Relaxed structures from a DFT study of P in place of N at the 180° domain wall on (11-20) in wurtzite AlN

They can include metastable forms and reference structures, such as a clean host or a free molecule. Learned potentials proposed many of the starting structures, and made any amorphous part.

The defect with the wall at one place (Al120N119P), relaxed in r2SCAN+rVV10:
240
Lattice="9.9454 0 0 0 10.7515 0 -0.0003 2.6871 23.3518" pbc="T T T"
N 2.798 2.968 0.822
Al 4.713 2.98 0.827
N 7.769 2.97 0.821
Al 9.683 2.981 0.829
N 0.314 4.741 0.835
Al 2.228 4.73 0.834
N 5.282 4.743 0.825
Al 7.197 4.732 0.83
N 2.798 8.346 0.822
N 7.768 8.347 0.822
Al 4.712 8.358 0.826
Al 9.682 8.359 0.83
N 0.312 10.119 0.823
Al 2.226 10.107 0.827
N 5.283 10.12 0.82
Al 7.197 10.109 0.826
N 2.809 0.278 2.349
Al 4.698 0.275 2.345
N 7.781 0.279 2.349
Al 9.67 0.276 2.345
Al 2.212 2.061 2.346
Al 7.184 2.063 2.345
Al 4.699 5.651 2.348
N 0.322 7.435 2.349
Al 2.212 7.438 2.345
N 5.294 7.435 2.349
Al 7.183 7.438 2.345
N 0.322 2.059 2.351
N 5.295 2.059 2.35
N 2.81 5.654 2.354
N 7.781 5.654 2.352
Al 9.67 5.651 2.351
N 2.804 2.96 3.897
Al 4.7 2.962 3.897
N 7.777 2.961 3.896
Al 9.673 2.962 3.896
N 0.318 4.752 3.9
Al 2.214 4.75 3.899
N 5.29 4.752 3.898
Al 7.187 4.751 3.899
N 2.804 8.337 3.894
Al 4.7 8.338 3.894
N 7.776 8.337 3.894
Al 9.673 8.338 3.891
N 0.317 10.129 3.894
Al 2.214 10.127 3.895
N 5.29 10.128 3.896
Al 7.186 10.128 3.895
N 0.322 2.059 5.441
Al 2.212 2.062 5.447
N 5.295 2.06 5.444
Al 7.184 2.063 5.447
N 2.809 5.653 5.445
Al 4.698 5.65 5.449
N 7.781 5.654 5.446
Al 9.671 5.651 5.448
N 0.322 7.434 5.433
Al 2.212 7.437 5.444
N 5.294 7.434 5.439
Al 7.182 7.438 5.444
N 2.809 11.029 5.441
Al 4.698 11.027 5.447
N 7.781 11.03 5.441
Al 9.67 11.028 5.443
Al 9.678 8.359 6.946
N 2.799 2.968 6.972
Al 4.713 2.98 6.968
N 7.769 2.97 6.972
Al 9.683 2.982 6.963
N 0.313 4.741 6.969
Al 2.227 4.729 6.966
N 5.284 4.743 6.973
Al 7.198 4.732 6.969
N 2.8 8.344 6.965
N 7.764 8.349 6.965
Al 4.715 8.357 6.962
N 0.313 10.119 6.963
Al 2.228 10.106 6.962
N 5.282 10.121 6.972
Al 7.195 10.111 6.965
Al 2.9 2.043 8.605
Al 7.872 2.046 8.606
N 4.814 2.055 8.602
N 9.787 2.059 8.594
Al 0.413 5.666 8.601
N 2.329 5.654 8.6
Al 5.386 5.666 8.607
N 7.3 5.655 8.604
Al 2.905 7.415 8.593
N 4.816 7.429 8.592
Al 7.871 7.418 8.597
N 9.785 7.424 8.561
N 2.328 11.032 8.595
Al 5.385 11.044 8.607
N 7.299 11.035 8.598
Al 0.413 11.05 8.59
Al 0.427 2.973 10.115
N 2.318 2.964 10.13
Al 5.4 2.962 10.126
N 7.289 2.966 10.132
Al 2.912 4.748 10.126
N 4.803 4.746 10.132
Al 7.889 4.751 10.131
N 9.777 4.753 10.127
Al 0.426 8.338 10.06
N 2.315 8.337 10.111
Al 5.405 8.335 10.116
N 7.291 8.338 10.121
Al 2.915 10.121 10.118
N 4.804 10.119 10.131
Al 7.884 10.123 10.12
N 9.777 10.123 10.107
N 9.772 2.065 11.648
Al 2.925 7.422 11.648
N 9.778 7.448 11.597
Al 0.422 11.053 11.638
Al 2.916 2.058 11.675
N 4.811 2.061 11.678
Al 7.878 2.059 11.68
Al 0.413 5.645 11.692
N 2.313 5.639 11.685
Al 5.407 5.639 11.682
N 7.306 5.644 11.694
N 4.803 7.422 11.654
Al 7.873 7.446 11.687
N 2.319 11.025 11.667
Al 5.402 11.024 11.679
N 7.293 11.02 11.674
Al 0.523 8.458 13.007
Al 0.419 2.896 13.215
N 2.319 2.931 13.234
Al 5.401 2.943 13.237
N 7.295 2.938 13.241
Al 2.924 4.718 13.212
N 4.802 4.728 13.214
N 9.778 4.668 13.211
Al 5.314 8.348 13.208
N 2.394 8.357 13.186
N 7.192 8.353 13.196
Al 7.872 10.114 13.229
Al 2.925 10.158 13.23
N 4.803 10.156 13.238
N 9.778 10.184 13.183
Al 7.873 4.739 13.253
Al 7.886 2.047 14.798
N 9.784 2.04 14.798
Al 2.907 2.053 14.798
N 4.807 2.061 14.798
Al 0.521 5.374 14.799
N 2.393 5.575 14.799
Al 5.313 5.602 14.799
N 7.192 5.586 14.799
Al 2.844 7.432 14.798
N 4.789 7.434 14.798
Al 7.531 7.433 14.798
P 9.752 7.436 14.798
Al 0.414 10.994 14.798
N 2.314 11.01 14.798
Al 5.406 11.023 14.798
N 7.305 11.003 14.798
Al 7.873 4.738 16.343
Al 0.419 2.896 16.381
N 2.318 2.931 16.363
Al 5.401 2.943 16.359
N 7.295 2.938 16.355
Al 2.924 4.718 16.384
N 4.802 4.728 16.383
N 9.778 4.668 16.386
Al 5.313 8.348 16.388
N 2.394 8.357 16.41
N 7.192 8.352 16.4
Al 7.872 10.113 16.366
Al 2.924 10.158 16.365
N 4.802 10.156 16.358
N 9.778 10.185 16.413
Al 0.522 8.458 16.589
Al 0.412 5.644 17.908
N 2.312 5.64 17.912
Al 5.406 5.638 17.917
N 7.305 5.644 17.903
N 4.802 7.421 17.941
Al 7.871 7.446 17.911
N 2.319 11.026 17.928
Al 5.401 11.023 17.919
N 7.292 11.02 17.921
Al 2.915 12.811 17.924
N 4.81 12.812 17.918
Al 7.877 12.811 17.918
N 9.771 12.815 17.948
Al 2.924 7.422 17.951
N 9.777 7.447 17.998
Al 0.421 11.052 17.96
Al 0.423 2.971 19.477
N 2.321 2.96 19.47
Al 5.397 2.96 19.466
N 7.292 2.962 19.467
Al 2.908 4.75 19.467
N 4.807 4.75 19.468
Al 7.886 4.752 19.461
N 9.781 4.757 19.473
Al 0.421 8.335 19.531
N 2.318 8.333 19.488
Al 5.401 8.332 19.475
N 7.293 8.333 19.477
Al 2.911 10.123 19.472
N 4.807 10.123 19.467
Al 7.88 10.124 19.47
N 9.78 10.126 19.491
Al 0.425 5.65 21.027
Al 5.399 5.648 21.021
N 2.316 5.651 21.018
N 7.289 5.65 21.013
Al 2.916 7.434 21.036
N 4.803 7.433 21.024
Al 7.882 7.435 21.029
Al 0.427 11.031 21.035
N 2.317 11.028 21.02
Al 5.399 11.025 21.02
N 7.288 11.029 21.018
Al 2.913 12.812 21.022
N 4.803 12.81 21.014
Al 7.884 12.814 21.02
N 9.775 12.814 21.022
N 9.77 7.43 21.056
Al 0.413 2.981 22.544
N 2.327 2.968 22.546
Al 5.385 2.979 22.538
N 7.298 2.969 22.544
Al 2.9 4.729 22.541
N 4.813 4.742 22.545
Al 7.871 4.731 22.539
N 9.786 4.741 22.55
Al 5.385 8.357 22.545
Al 2.9 10.107 22.543
N 4.813 10.119 22.545
Al 7.87 10.108 22.542
N 2.327 8.345 22.556
N 7.297 8.347 22.551
Al 0.412 8.358 22.563
N 9.786 10.119 22.553

The defect with the wall at one place (Al120N119P), relaxed in r2SCAN+rVV10:
240
Lattice="9.9454 0 0 0 10.7515 0 -0.0003 2.6871 23.3518" pbc="T T T"
N 2.802 2.972 0.804
Al 4.716 2.981 0.813
N 7.772 2.969 0.801
Al 9.688 2.987 0.796
N 0.313 4.747 0.8
Al 2.229 4.735 0.812
N 5.287 4.743 0.808
Al 7.2 4.731 0.811
N 2.801 8.344 0.81
N 7.772 8.343 0.806
Al 4.715 8.355 0.813
Al 9.688 8.354 0.807
N 0.316 10.112 0.767
Al 2.23 10.106 0.803
N 5.284 10.117 0.798
Al 7.196 10.103 0.799
N 2.81 0.275 2.327
Al 4.696 0.271 2.322
N 7.785 0.274 2.317
Al 9.675 0.274 2.266
N 0.324 2.059 2.313
Al 2.217 2.06 2.326
N 5.297 2.056 2.337
Al 7.186 2.058 2.324
N 2.812 5.655 2.338
Al 4.701 5.651 2.332
N 7.783 5.652 2.336
Al 9.674 5.661 2.321
N 0.324 7.441 2.333
Al 2.211 7.439 2.337
N 5.297 7.434 2.338
Al 7.189 7.436 2.332
Al 9.679 2.99 3.844
N 0.323 10.136 3.803
N 2.808 2.957 3.881
Al 4.699 2.961 3.885
N 7.782 2.961 3.873
Al 2.223 4.748 3.886
N 5.29 4.75 3.884
Al 7.184 4.747 3.881
N 0.329 4.753 3.855
N 2.795 8.332 3.899
Al 4.694 8.327 3.889
N 7.788 8.328 3.891
Al 9.687 8.333 3.897
Al 2.228 10.134 3.893
N 5.298 10.11 3.861
Al 7.175 10.11 3.854
Al 9.578 11.146 5.213
N 0.323 2.121 5.389
Al 2.229 2.051 5.435
N 5.298 2.093 5.445
Al 7.176 2.095 5.436
N 2.806 5.627 5.447
Al 4.7 5.631 5.443
N 7.782 5.619 5.44
Al 9.682 5.584 5.421
N 0.323 7.357 5.417
N 5.299 7.416 5.421
Al 7.177 7.407 5.418
N 2.908 11.041 5.403
Al 4.787 11.036 5.415
N 7.707 11.046 5.393
Al 2.228 7.427 5.459
N 2.796 2.94 7.004
N 7.787 2.946 7.004
Al 9.686 2.932 7.004
Al 4.695 2.96 7.004
N 0.316 4.729 7.004
Al 2.215 4.736 7.004
N 5.293 4.75 7.004
Al 7.194 4.741 7.004
Al 9.579 8.062 7.005
N 2.908 8.275 7.004
Al 4.788 8.291 7.005
N 7.707 8.264 7.004
P 0.348 10.125 7.004
Al 2.568 10.121 7.004
N 5.312 10.123 7.004
Al 7.257 10.121 7.004
Al 2.228 7.427 8.549
N 0.323 2.121 8.619
Al 2.229 2.05 8.572
N 5.298 2.093 8.563
Al 7.176 2.095 8.571
N 2.806 5.627 8.561
Al 4.7 5.632 8.565
N 7.782 5.619 8.568
Al 9.682 5.584 8.587
N 0.323 7.357 8.592
N 5.299 7.416 8.588
Al 7.177 7.406 8.59
N 2.909 11.041 8.606
Al 4.788 11.036 8.593
N 7.707 11.046 8.616
Al 9.578 11.146 8.795
N 2.808 2.957 10.127
Al 4.7 2.96 10.125
N 7.782 2.962 10.134
Al 2.224 4.748 10.124
N 5.291 4.749 10.124
Al 7.185 4.748 10.13
N 2.795 8.332 10.109
Al 4.695 8.326 10.122
N 7.789 8.329 10.117
Al 9.688 8.332 10.114
Al 2.229 10.135 10.117
N 5.298 10.109 10.147
Al 9.68 2.989 10.166
N 0.329 4.752 10.153
N 0.324 10.135 10.204
Al 7.176 10.111 10.157
N 0.32 2.063 11.697
Al 2.22 2.061 11.676
N 5.293 2.06 11.673
Al 7.189 2.06 11.678
N 2.808 5.65 11.672
Al 4.704 5.649 11.671
N 7.779 5.648 11.675
Al 9.678 5.659 11.683
N 0.32 7.446 11.679
Al 2.214 7.441 11.667
N 5.293 7.439 11.674
Al 7.193 7.439 11.673
N 2.807 11.021 11.682
Al 4.7 11.02 11.681
N 7.782 11.021 11.694
Al 9.68 11.023 11.737
N 2.812 2.966 13.223
Al 4.701 2.962 13.226
N 7.783 2.965 13.226
Al 9.673 2.968 13.241
N 5.298 4.746 13.22
Al 7.187 4.749 13.228
N 0.325 4.751 13.228
Al 2.216 4.751 13.225
N 2.812 8.339 13.219
Al 4.701 8.336 13.227
N 7.784 8.34 13.223
Al 9.675 8.338 13.233
Al 2.218 10.123 13.235
N 5.297 10.121 13.23
Al 7.184 10.123 13.241
N 0.33 10.118 13.262
Al 2.23 2.045 14.748
Al 7.2 2.044 14.749
Al 4.715 5.668 14.744
Al 2.229 7.419 14.745
Al 7.2 7.418 14.747
N 0.314 2.056 14.759
N 5.287 2.056 14.751
N 2.802 5.657 14.75
N 7.773 5.656 14.752
Al 9.687 5.669 14.75
N 0.314 7.429 14.755
N 5.287 7.43 14.751
N 2.803 11.035 14.756
Al 4.715 11.045 14.751
N 7.773 11.033 14.761
Al 9.688 11.046 14.769
Al 0.418 2.983 16.388
N 2.332 2.971 16.38
Al 5.388 2.981 16.384
N 7.302 2.97 16.38
Al 2.904 4.733 16.383
N 4.817 4.744 16.378
Al 7.874 4.731 16.385
N 9.788 4.743 16.381
N 2.331 8.346 16.378
N 7.302 8.343 16.38
Al 0.417 8.356 16.386
Al 5.388 8.355 16.384
Al 2.903 10.108 16.387
N 4.818 10.118 16.382
Al 7.872 10.105 16.392
N 9.786 10.116 16.392
Al 2.917 2.062 17.902
Al 7.888 2.061 17.902
Al 0.43 5.651 17.902
N 2.32 5.654 17.906
Al 5.402 5.651 17.902
N 7.292 5.653 17.907
Al 2.916 7.438 17.903
N 4.805 7.435 17.908
Al 7.889 7.437 17.904
N 9.778 7.434 17.908
Al 0.43 11.026 17.909
N 2.32 11.029 17.91
Al 5.402 11.026 17.906
N 7.291 11.029 17.912
N 4.806 12.811 17.906
N 9.778 12.81 17.906
Al 0.427 2.962 19.449
N 2.324 2.961 19.452
Al 5.4 2.962 19.452
N 7.296 2.961 19.452
Al 2.914 4.751 19.453
N 4.81 4.752 19.453
Al 7.886 4.751 19.453
N 9.783 4.752 19.451
Al 0.427 8.337 19.454
N 2.324 8.336 19.454
Al 5.4 8.337 19.455
N 7.296 8.335 19.454
Al 2.913 10.126 19.456
N 4.81 10.127 19.456
Al 7.886 10.126 19.457
N 9.783 10.127 19.457
Al 0.43 5.652 21.001
N 2.32 5.654 20.999
Al 5.402 5.651 21.005
N 7.292 5.653 20.998
Al 2.916 7.438 21.005
N 4.806 7.435 21.001
Al 7.888 7.437 21.005
N 9.778 7.435 20.999
Al 0.429 11.026 21.006
N 2.319 11.029 21.003
Al 5.402 11.025 21.007
N 7.292 11.028 21.002
Al 2.918 12.813 21.001
N 4.806 12.81 20.997
Al 7.888 12.812 21.001
N 9.778 12.81 20.991
Al 0.423 2.983 22.504
N 2.337 2.973 22.523
Al 5.386 2.981 22.52
N 7.3 2.968 22.523
Al 2.905 4.735 22.523
N 4.819 4.745 22.53
Al 7.873 4.729 22.52
N 9.788 4.742 22.521
N 2.332 8.345 22.529
N 7.302 8.343 22.53
Al 0.418 8.357 22.52
Al 5.387 8.355 22.526
Al 2.902 10.107 22.527
N 4.817 10.118 22.531
Al 7.874 10.105 22.524
N 9.787 10.116 22.527

The defect with the wall at one place (Al120N119P), relaxed in r2SCAN+rVV10:
240
Lattice="9.9454 0 0 0 10.7515 0 -0.0003 2.6871 23.3518" pbc="T T T"
N 2.798 2.971 0.812
Al 4.712 2.982 0.817
N 7.769 2.971 0.812
Al 9.683 2.983 0.814
N 0.311 4.744 0.812
Al 2.226 4.732 0.818
N 5.283 4.744 0.813
Al 7.197 4.733 0.818
N 2.798 8.345 0.815
N 7.769 8.346 0.814
Al 4.712 8.357 0.82
Al 9.683 8.357 0.819
N 0.312 10.118 0.818
Al 2.226 10.107 0.823
N 5.283 10.119 0.816
Al 7.197 10.108 0.821
N 2.808 0.278 2.345
Al 4.698 0.275 2.34
N 7.78 0.278 2.344
Al 9.67 0.275 2.338
N 0.322 2.059 2.332
Al 2.212 2.062 2.333
N 5.294 2.059 2.339
Al 7.183 2.062 2.334
N 2.808 5.654 2.34
Al 4.698 5.652 2.337
N 7.78 5.655 2.341
Al 9.67 5.653 2.333
N 0.322 7.436 2.341
Al 2.212 7.438 2.338
N 5.294 7.436 2.343
Al 7.184 7.439 2.338
N 2.803 2.961 3.883
Al 4.699 2.962 3.884
N 7.775 2.962 3.883
Al 9.671 2.964 3.87
N 0.316 4.754 3.882
Al 2.213 4.752 3.885
N 5.289 4.753 3.889
Al 7.185 4.752 3.887
N 2.803 8.336 3.89
Al 4.7 8.337 3.89
N 7.776 8.337 3.889
Al 9.673 8.338 3.887
N 0.317 10.127 3.888
Al 2.214 10.126 3.891
N 5.289 10.128 3.891
Al 7.186 10.127 3.891
N 0.322 2.058 5.405
Al 2.211 2.06 5.431
N 5.292 2.057 5.426
Al 7.179 2.062 5.432
N 2.808 5.654 5.432
Al 4.697 5.652 5.441
N 7.779 5.654 5.435
Al 9.67 5.655 5.431
N 0.322 7.438 5.434
Al 2.213 7.439 5.443
N 5.293 7.436 5.438
Al 7.182 7.439 5.441
N 2.807 11.026 5.441
Al 4.699 11.024 5.445
N 7.781 11.031 5.436
Al 9.671 11.028 5.437
Al 4.717 2.977 6.95
Al 9.663 2.982 6.905
N 0.315 4.738 6.948
N 2.8 2.962 6.953
N 7.754 2.972 6.955
Al 2.232 4.724 6.952
N 5.276 4.744 6.968
Al 7.191 4.735 6.96
N 2.801 8.346 6.968
N 7.764 8.346 6.965
Al 4.718 8.36 6.964
Al 9.676 8.365 6.951
N 0.305 10.123 6.965
Al 2.216 10.105 6.964
N 5.294 10.121 6.969
Al 7.208 10.111 6.965
N 9.793 2.058 8.512
Al 2.921 2.017 8.573
N 4.813 2.035 8.573
Al 7.869 2.053 8.604
Al 0.412 5.698 8.558
N 2.327 5.657 8.584
Al 5.39 5.671 8.602
N 7.298 5.656 8.594
Al 2.908 7.415 8.597
N 4.818 7.432 8.597
Al 7.868 7.418 8.6
N 9.781 7.434 8.568
Al 0.399 11.035 8.615
N 2.316 11.019 8.608
Al 5.403 11.035 8.607
N 7.319 11.028 8.609
Al 0.531 3.085 9.889
N 2.393 2.983 10.082
Al 5.321 2.974 10.101
N 7.194 2.981 10.09
Al 7.878 4.736 10.12
Al 2.929 4.778 10.123
N 4.801 4.776 10.137
N 9.776 4.803 10.078
Al 0.424 8.275 10.111
N 2.316 8.309 10.134
Al 5.406 8.322 10.132
N 7.292 8.319 10.139
N 9.774 10.04 10.111
Al 2.928 10.089 10.107
N 4.801 10.101 10.113
Al 7.877 10.113 10.147
Al 2.844 2.056 11.695
N 4.79 2.06 11.693
Al 7.536 2.057 11.694
P 9.756 2.065 11.686
Al 0.416 5.617 11.694
N 2.315 5.632 11.693
Al 5.408 5.647 11.696
N 7.307 5.627 11.693
Al 2.909 7.426 11.697
N 4.809 7.437 11.694
Al 7.887 7.423 11.695
N 9.786 7.415 11.694
Al 0.522 10.752 11.697
N 2.396 10.95 11.695
Al 5.314 10.979 11.697
N 7.194 10.963 11.694
Al 7.873 10.114 13.239
N 2.395 2.981 13.306
Al 5.314 2.971 13.282
N 7.194 2.977 13.295
Al 7.873 4.738 13.261
Al 2.925 4.782 13.261
N 4.803 4.78 13.254
N 9.779 4.808 13.309
Al 0.42 8.271 13.277
N 2.319 8.306 13.259
Al 5.402 8.318 13.255
N 7.296 8.314 13.251
N 9.779 10.044 13.282
Al 2.924 10.093 13.28
N 4.803 10.103 13.279
Al 0.522 3.081 13.483
Al 2.925 2.046 14.846
N 4.803 2.045 14.837
Al 7.873 2.07 14.806
N 2.32 5.649 14.824
Al 5.402 5.647 14.815
N 7.293 5.644 14.816
Al 2.916 7.434 14.82
N 4.811 7.436 14.814
Al 7.878 7.435 14.814
N 9.772 7.439 14.843
Al 0.413 11.019 14.803
N 2.313 11.015 14.808
Al 5.407 11.014 14.813
N 7.306 11.019 14.799
N 9.778 2.071 14.893
Al 0.422 5.676 14.855
Al 0.421 2.959 16.427
N 2.319 2.958 16.382
Al 5.401 2.956 16.372
N 7.294 2.958 16.371
Al 2.912 4.748 16.37
N 4.808 4.746 16.362
Al 7.881 4.749 16.367
N 9.781 4.75 16.386
Al 0.423 8.346 16.374
N 2.322 8.336 16.365
Al 5.397 8.335 16.363
N 7.293 8.338 16.362
Al 2.908 10.126 16.365
N 4.807 10.125 16.364
Al 7.886 10.128 16.359
N 9.781 10.132 16.369
Al 7.879 2.062 17.922
N 2.321 5.649 17.917
Al 5.396 5.646 17.913
N 7.293 5.649 17.915
Al 0.424 5.653 17.928
Al 2.91 7.44 17.915
N 4.807 7.437 17.912
Al 7.882 7.441 17.913
N 9.78 7.442 17.92
Al 0.422 11.023 17.92
N 2.321 11.024 17.915
Al 5.396 11.021 17.914
N 7.293 11.022 17.911
Al 2.913 12.813 17.928
N 4.808 12.812 17.921
N 9.775 12.809 17.953
Al 0.424 2.962 19.484
N 2.321 2.961 19.473
Al 5.397 2.961 19.466
N 7.292 2.961 19.469
Al 2.911 4.751 19.465
N 4.807 4.751 19.463
Al 7.882 4.751 19.463
N 9.779 4.752 19.472
Al 0.424 8.338 19.466
N 2.321 8.336 19.464
Al 5.396 8.335 19.46
N 7.293 8.336 19.463
Al 2.91 10.126 19.463
N 4.807 10.126 19.464
Al 7.883 10.126 19.46
N 9.779 10.126 19.468
Al 0.426 5.652 21.019
N 2.316 5.654 21.011
Al 5.399 5.651 21.014
N 7.288 5.654 21.01
Al 2.913 7.437 21.015
N 4.802 7.435 21.009
Al 7.885 7.437 21.014
N 9.775 7.435 21.012
Al 0.426 11.026 21.018
N 2.316 11.028 21.011
Al 5.399 11.026 21.015
N 7.289 11.028 21.009
Al 2.914 12.812 21.021
N 4.802 12.81 21.014
Al 7.885 12.812 21.019
N 9.774 12.809 21.023
Al 0.412 2.981 22.541
N 2.327 2.97 22.543
Al 5.385 2.981 22.536
N 7.298 2.97 22.541
Al 2.899 4.731 22.533
N 4.813 4.743 22.537
Al 7.87 4.731 22.532
N 9.785 4.742 22.538
N 2.327 8.345 22.538
N 7.299 8.345 22.537
Al 0.413 8.357 22.533
Al 5.385 8.357 22.532
Al 2.899 10.107 22.534
N 4.813 10.119 22.539
Al 7.871 10.107 22.533
N 9.785 10.118 22.54

The defect with the wall at one place (Al120N119P), relaxed in r2SCAN+rVV10:
240
Lattice="9.9454 0 0 0 10.7515 0 -0.0003 2.6871 23.3518" pbc="T T T"
N 2.799 2.971 0.809
Al 4.713 2.981 0.816
N 7.77 2.971 0.813
Al 9.684 2.983 0.815
N 0.312 4.744 0.811
Al 2.226 4.732 0.817
N 5.284 4.743 0.812
Al 7.198 4.733 0.818
N 2.799 8.345 0.813
N 7.77 8.346 0.815
Al 4.713 8.356 0.819
Al 9.684 8.357 0.819
N 0.312 10.118 0.817
Al 2.227 10.107 0.821
N 5.284 10.118 0.815
Al 7.198 10.108 0.822
N 2.81 0.277 2.342
Al 4.699 0.275 2.337
N 7.782 0.278 2.345
Al 9.671 0.275 2.337
N 0.323 2.059 2.331
Al 2.212 2.061 2.329
N 5.296 2.058 2.337
Al 7.184 2.062 2.335
N 2.81 5.654 2.338
Al 4.699 5.651 2.335
N 7.781 5.654 2.341
Al 9.671 5.653 2.332
N 0.323 7.436 2.34
Al 2.212 7.437 2.335
N 5.296 7.435 2.342
Al 7.185 7.438 2.338
N 2.807 2.961 3.875
Al 4.703 2.96 3.883
N 7.777 2.963 3.886
Al 9.673 2.963 3.873
N 0.319 4.753 3.88
Al 2.216 4.751 3.885
N 5.291 4.752 3.886
Al 7.187 4.753 3.889
N 2.806 8.336 3.886
Al 4.703 8.336 3.891
N 7.777 8.337 3.89
Al 9.674 8.338 3.887
N 0.319 10.126 3.887
Al 2.216 10.126 3.889
N 5.292 10.126 3.888
Al 7.189 10.127 3.895
N 0.318 2.062 5.406
Al 2.214 2.061 5.416
N 5.297 2.06 5.426
Al 7.19 2.062 5.433
N 2.804 5.649 5.432
Al 4.701 5.649 5.434
N 7.778 5.649 5.438
Al 9.675 5.651 5.425
N 0.317 7.442 5.434
Al 2.215 7.438 5.431
N 5.293 7.438 5.439
Al 7.189 7.442 5.44
N 2.806 11.022 5.438
Al 4.705 11.022 5.436
N 7.78 11.024 5.443
Al 9.676 11.025 5.433
N 2.821 2.967 6.948
Al 9.67 2.958 6.947
Al 4.7 2.962 6.967
N 7.776 2.959 6.992
N 0.319 4.744 6.972
Al 2.214 4.746 6.98
N 5.295 4.746 6.983
Al 7.181 4.747 6.988
N 2.812 8.336 6.98
Al 4.703 8.338 6.99
N 7.781 8.344 6.992
Al 9.67 8.348 6.983
N 0.317 10.129 6.986
Al 2.205 10.115 6.983
N 5.306 10.12 6.983
Al 7.197 10.133 7.004
N 0.379 2.054 8.425
Al 2.294 2.017 8.464
N 5.238 2.042 8.5
Al 7.159 2.052 8.523
N 2.802 5.65 8.505
Al 4.718 5.672 8.507
N 7.754 5.657 8.511
Al 9.659 5.692 8.472
N 0.319 7.425 8.485
Al 2.231 7.408 8.499
N 5.282 7.434 8.518
Al 7.195 7.421 8.515
N 2.8 10.997 8.514
Al 4.712 11.02 8.507
N 7.777 11.049 8.54
Al 9.7 11.052 8.531
Al 0.53 3.123 9.929
N 2.424 2.979 10.087
Al 5.279 2.991 10.13
N 7.175 3.005 10.132
N 9.793 4.812 10.106
Al 0.403 8.282 10.139
N 9.783 10.031 10.125
Al 2.916 10.058 10.138
N 4.81 10.091 10.136
Al 7.863 4.723 10.153
Al 2.921 4.765 10.159
N 4.81 4.782 10.16
N 2.323 8.303 10.153
Al 5.392 8.336 10.166
N 7.303 8.326 10.161
Al 7.863 10.102 10.172
Al 2.846 2.05 11.69
N 4.78 2.053 11.7
Al 7.531 2.063 11.696
P 9.745 2.057 11.679
Al 0.416 5.626 11.701
N 2.308 5.635 11.701
N 7.304 5.636 11.699
Al 5.412 5.65 11.695
Al 2.91 7.422 11.695
N 4.804 7.433 11.701
Al 7.888 7.426 11.695
N 9.778 7.414 11.703
Al 0.522 10.751 11.69
N 2.387 10.95 11.694
Al 5.316 10.981 11.694
N 7.19 10.971 11.697
Al 7.872 10.117 13.241
N 2.39 2.979 13.302
Al 5.311 2.972 13.286
N 7.19 2.979 13.3
Al 7.87 4.74 13.266
Al 2.924 4.779 13.266
N 4.802 4.781 13.256
N 9.776 4.808 13.31
Al 0.419 8.275 13.281
N 2.318 8.306 13.26
Al 5.4 8.321 13.26
N 7.293 8.317 13.254
N 9.777 10.047 13.281
Al 2.922 10.093 13.281
N 4.8 10.105 13.279
Al 0.517 3.08 13.475
Al 2.921 2.047 14.844
N 4.8 2.046 14.838
Al 7.87 2.071 14.808
N 2.317 5.649 14.826
Al 5.399 5.648 14.816
N 7.291 5.647 14.819
Al 2.914 7.435 14.821
N 4.809 7.436 14.816
Al 7.876 7.437 14.815
N 9.771 7.44 14.845
Al 0.412 11.02 14.803
N 2.311 11.016 14.807
Al 5.404 11.014 14.813
N 7.303 11.021 14.8
N 9.776 2.071 14.889
Al 0.42 5.676 14.857
Al 0.419 2.959 16.425
N 2.317 2.958 16.382
Al 5.399 2.956 16.373
N 7.292 2.959 16.373
Al 2.91 4.748 16.371
N 4.806 4.747 16.364
Al 7.879 4.75 16.369
N 9.779 4.75 16.387
Al 0.422 8.347 16.376
N 2.32 8.337 16.366
Al 5.396 8.336 16.365
N 7.291 8.339 16.364
Al 2.907 10.127 16.365
N 4.806 10.126 16.364
Al 7.885 10.129 16.359
N 9.779 10.133 16.368
Al 2.912 2.062 17.927
Al 7.878 2.062 17.922
N 2.32 5.649 17.918
Al 5.395 5.647 17.914
Al 0.423 5.653 17.929
N 7.292 5.65 17.916
Al 2.909 7.44 17.916
N 4.806 7.438 17.913
Al 7.881 7.441 17.914
N 9.779 7.442 17.921
Al 0.421 11.024 17.92
N 2.32 11.024 17.915
Al 5.395 11.022 17.915
N 7.292 11.023 17.912
N 4.807 12.813 17.922
N 9.774 12.81 17.951
Al 0.423 2.962 19.483
N 2.32 2.961 19.472
Al 5.396 2.961 19.467
N 7.291 2.961 19.47
Al 2.91 4.752 19.465
N 4.806 4.751 19.464
Al 7.881 4.752 19.464
N 9.778 4.752 19.472
Al 0.423 8.338 19.466
N 2.32 8.336 19.464
Al 5.396 8.336 19.461
N 7.292 8.336 19.463
Al 2.91 10.126 19.462
N 4.806 10.126 19.464
Al 7.882 10.127 19.461
N 9.779 10.126 19.468
Al 0.426 5.653 21.019
N 2.316 5.654 21.011
Al 5.399 5.651 21.014
N 7.288 5.654 21.011
Al 2.913 7.437 21.015
N 4.802 7.435 21.009
Al 7.885 7.438 21.015
N 9.774 7.436 21.012
Al 0.426 11.027 21.018
N 2.316 11.028 21.01
Al 5.399 11.026 21.015
N 7.288 11.028 21.009
Al 2.914 12.812 21.021
N 4.802 12.81 21.014
Al 7.885 12.813 21.019
N 9.774 12.809 21.023
Al 0.412 2.981 22.54
N 2.327 2.97 22.542
Al 5.386 2.98 22.535
N 7.299 2.97 22.542
Al 2.9 4.731 22.532
N 4.814 4.742 22.536
Al 7.87 4.731 22.533
N 9.785 4.742 22.538
N 2.327 8.346 22.537
N 7.299 8.345 22.538
Al 0.413 8.358 22.533
Al 5.386 8.356 22.532
Al 2.9 10.107 22.533
N 4.814 10.118 22.538
Al 7.871 10.107 22.533
N 9.785 10.118 22.54
